Relaxed surfaces of Zr2NiGe (P21/m)

Miller indices refer to the conventional cell with roughly a = 5.4 Å, b = 3.8 Å, c = 7.5 Å, beta = 110.9°. A slab's termination, or an adsorbate's site, needn't be the most stable one. Unless it was free, the lattice is the bulk crystal's, which may come from another functional.

A (012) slab with H added as an adsorbate (Ge16HNi16Zr32), relaxed in r2SCAN with the first 32 atoms held:
65
Lattice="-2.7145 10.3051 0 -10.8146 0 0 0 0 23.5721" pbc="T T F"
Ge -6.752 0.997 6.166
Ge -1.345 0.997 6.166
Ni -8.095 6.232 6.497
Ni -2.687 6.232 6.497
Zr -8.082 8.868 6.519
Zr -2.675 8.868 6.519
Zr -6.873 3.689 6.638
Zr -1.465 3.689 6.638
Ge -9.589 4.317 6.875
Ge -4.181 4.317 6.875
Zr -9.478 1.495 6.954
Zr -4.07 1.495 6.954
Zr -10.882 6.874 7.147
Zr -5.474 6.874 7.147
Ni -10.877 9.51 7.051
Ni -5.47 9.51 7.051
Ni -8.112 3.488 8.793
Ni -2.705 3.488 8.793
Zr -8.078 6.128 8.927
Zr -2.67 6.128 8.927
Ge -9.408 8.631 8.864
Ge -4 8.631 8.864
Zr -6.793 1.102 9.042
Zr -1.386 1.102 9.042
Zr -12.123 9.236 9.434
Zr -6.716 9.236 9.434
Zr -10.866 4.174 9.54
Zr -5.459 4.174 9.54
Ge -9.521 1.723 9.683
Ge -4.113 1.723 9.683
Ni -10.818 6.822 9.672
Ni -5.411 6.822 9.672
Ni -8.126 0.764 11.407
Ni -2.705 0.769 11.407
Ge -9.42 5.856 11.393
Ge -4.012 5.86 11.391
Zr -8.071 3.41 11.53
Zr -2.657 3.407 11.538
Zr -9.526 8.653 11.639
Zr -4.125 8.656 11.644
Zr -12.143 6.474 12.029
Zr -6.737 6.488 12.032
Zr -10.834 1.437 12.128
Zr -5.447 1.451 12.158
Ge -12.242 9.24 12.192
Ge -6.832 9.271 12.221
Ni -10.842 4.08 12.288
Ni -5.427 4.091 12.275
Zr -8.106 0.71 13.929
Zr -2.618 0.741 13.954
Ni -10.777 8.376 14.013
Ni -5.368 8.396 14.029
Zr -9.466 6.086 14.116
Zr -4.062 6.093 14.115
Ge -9.372 3.266 14.194
Ge -3.959 3.272 14.181
Zr -6.672 3.895 14.43
Zr -1.281 3.906 14.474
Zr -2.736 9.005 14.547
Ni -10.851 1.36 14.627
Ni -5.459 1.37 14.581
Zr -8.165 9.036 14.554
Ge -12.184 6.594 14.908
Ge -6.781 6.594 14.905
H -1.383 1.899 15.346
